Relaxed structures from a DFT study of the aqueous cleavage of the Si-N bond of SiH(NH2)2-NHSiH3 (a cluster model of hydrogen-rich nitride or polysilazane) by HF2⁻; 3 further explicit waters

They can include metastable forms and fragments. Learned potentials proposed many of the starting structures.

The reactants' complex (2 F, 16 H, 3 N, 3 O and 2 Si atoms, charge -1, singlet), relaxed in B3LYP-D4 in a continuum of water:
26
pbc="F F F"
N -0.728 -2.524 -0.201
Si 0.199 -1.329 -0.96
N -0.831 0.038 -1.588
N 1.238 -0.595 0.17
Si 1.773 -1.22 1.693
F 0.428 2.325 -2.074
F -2.347 0.896 0.403
O -1.056 3.192 -0.014
O -2.341 -1.106 2.039
O 2.563 1.949 -0.696
H -0.495 2.933 -0.785
H -1.056 -3.339 -0.715
H 0.826 -1.896 -2.171
H -1.503 0.359 -0.826
H -0.286 0.91 -1.861
H 2.543 2.59 0.029
H 2.832 -0.31 2.196
H 2.33 -2.592 1.574
H 0.682 -1.277 2.701
H -1.393 -0.238 -2.401
H -1.344 -2.283 0.581
H 1.748 2.151 -1.245
H -1.574 -0.989 2.619
H -2.334 -0.308 1.437
H -1.562 2.369 0.196
H 1.687 0.294 -0.103

The products' complex (2 F, 16 H, 3 N, 3 O and 2 Si atoms, charge -1, singlet), relaxed in B3LYP-D4 in a continuum of water:
26
pbc="F F F"
N -0.925 -2.276 1.512
Si 0.472 -1.993 0.495
N -0.635 -0.635 -0.515
N 1.14 1.139 -2.239
Si 0.211 2.177 -3.253
F 1.367 -3.22 1.306
F 1.341 1.695 0.519
O -0.994 -0.24 3.445
O 1.575 -0.832 0.926
O -1.079 1.782 1.455
H 1.325 1.442 -1.268
H -1.858 -2.08 1.15
H 0.653 -2.67 -0.816
H -0.071 -0.162 -1.243
H -1.024 0.112 0.078
H -0.139 -0.211 3.9
H -1.052 2.501 -2.542
H -0.095 1.464 -4.519
H 0.855 3.473 -3.622
H -1.422 -1.083 -0.993
H -0.917 -0.999 2.8
H -0.94 -3.158 2.021
H -1.054 1.134 2.193
H 1.439 0.141 0.734
H -0.142 1.806 1.113
H 1.968 0.695 -2.636

An intermediate (2 F, 16 H, 3 N, 3 O and 2 Si atoms, charge -1, singlet), relaxed in B3LYP-D4 in a continuum of water:
26
pbc="F F F"
N 0.612 -1.606 -0.092
Si 0.074 -0.435 -1.64
N -1.594 -0.644 -1.164
N 1.037 0.85 -0.976
Si 1.2 2.439 -1.616
F -0.114 -0.483 2.421
F -0.379 0.556 -2.99
O -1.846 1.091 1.134
O 2.145 0.75 2.015
O -1.866 -2.437 2.399
H 0.209 -2.544 -0.17
H 1.628 -1.734 -0.077
H 0.725 -1.436 -2.528
H -1.878 -1.469 -0.638
H -2.3 -0.426 -1.864
H 1.458 0.729 -0.052
H -0.078 3.196 -1.721
H 1.837 2.476 -2.96
H 2.081 3.197 -0.684
H -1.207 0.575 1.682
H -1.205 -1.695 2.425
H -1.832 0.594 0.28
H 1.273 0.315 2.218
H 2.007 1.689 2.205
H -2.328 -2.317 1.557
H 0.34 -1.232 0.838

An intermediate (2 F, 16 H, 3 N, 3 O and 2 Si atoms, charge -1, singlet), relaxed in B3LYP-D4 in a continuum of water:
26
pbc="F F F"
N 1.553 -0.475 2.212
Si -0.261 -0.102 1.24
N -1.883 0.19 0.44
N 0.714 0.686 -0.101
Si 1.173 2.342 -0.086
F -0.259 1.416 2.131
F 0.023 -1.684 0.494
O 0.997 -2.238 -1.986
O -0.458 0.162 -2.651
O -2.594 -1.344 -1.609
H 1.422 -1.073 3.032
H 2.234 -0.941 1.608
H -0.883 -0.811 2.43
H -2.631 0.209 1.137
H -1.925 1.096 -0.034
H -0.117 0.426 -1.754
H -0.015 3.235 -0.105
H 1.955 2.623 -1.326
H 2.04 2.785 1.047
H -2.321 -0.815 -0.76
H 1.985 0.393 2.541
H 1.447 0.079 -0.47
H -1.27 -0.352 -2.439
H 0.6 -1.466 -2.438
H -2.215 -2.227 -1.492
H 0.689 -2.113 -1.062

An intermediate (2 F, 16 H, 3 N, 3 O and 2 Si atoms, charge -1, singlet), relaxed in B3LYP-D4 in a continuum of water:
26
pbc="F F F"
N 1.456 -0.529 0.347
Si 1.084 1.402 0.286
N 0.118 1.206 1.828
N -0.584 1.001 -0.773
Si -0.564 1.453 -2.497
F 1.904 1.335 -1.258
F 2.596 1.637 1.075
O -0.044 -3.913 0.623
O -0.94 -1.763 -0.567
O -1.762 -0.842 1.844
H 0.702 -1.103 -0.077
H 1.572 -0.861 1.308
H 0.816 2.877 0.096
H -0.376 2.07 2.06
H -0.411 -3.089 0.155
H -1.35 1.478 -0.286
H -0.038 2.821 -2.669
H -1.969 1.426 -2.98
H 0.213 0.452 -3.253
H 0.723 1.021 2.632
H 2.322 -0.749 -0.149
H -0.813 -0.03 -0.703
H -1.462 -2.022 -1.339
H -1.097 -0.089 1.874
H -1.585 -1.246 0.954
H -0.508 -3.942 1.472

An intermediate (2 F, 16 H, 3 N, 3 O and 2 Si atoms, charge -1, singlet), relaxed in B3LYP-D4 in a continuum of water:
26
pbc="F F F"
N 0.189 -1.731 0.254
Si -1.419 -0.866 0.481
N -1.688 0.175 1.807
N -0.587 0.658 -0.538
Si -1.659 1.945 -1.138
F -2.068 -2.219 1.305
F 2.278 -0.624 1.527
O 3.319 -0.661 -0.961
O 0.955 -0.894 -2.191
O 1.485 1.793 1.239
H 0.128 -2.729 0.473
H 0.97 -1.324 0.84
H -2.318 -1.066 -0.675
H -2.085 -0.173 2.674
H -1.32 1.117 1.898
H -0.08 0.185 -1.339
H -1.001 2.646 -2.264
H -1.907 2.89 -0.028
H -2.925 1.332 -1.594
H 0.164 1.088 0.042
H 0.52 -1.607 -0.758
H 2.479 -0.768 -1.496
H 3.001 -0.652 -0.027
H 0.761 -1.416 -2.982
H 0.99 2.04 2.033
H 1.817 0.861 1.417

An intermediate (2 F, 16 H, 3 N, 3 O and 2 Si atoms, charge -1, singlet), relaxed in B3LYP-D4 in a continuum of water:
26
pbc="F F F"
N -0.777 -1.975 -0.403
Si -1.528 -0.679 0.492
N -0.607 0.284 1.613
N -0.894 0.618 -1.032
Si -1.911 2.071 -1.227
F -2.059 -1.724 1.743
F 3.367 -0.218 0.313
O 1.94 -0.751 2.468
O 2.091 -2.259 -0.763
O 1.78 1.609 -0.53
H -0.796 -1.944 -1.421
H -1.037 -2.912 -0.099
H -2.91 -0.259 0.138
H -0.968 0.301 2.566
H -0.27 1.21 1.364
H -0.887 0.099 -1.917
H -1.203 3.064 -2.068
H -2.167 2.634 0.115
H -3.17 1.656 -1.878
H 0.1 0.888 -0.87
H 1.144 -2.106 -0.539
H 2.528 -0.556 1.695
H 1.05 -0.458 2.157
H 2.579 -1.492 -0.367
H 2.173 1.988 -1.329
H 2.432 0.911 -0.219
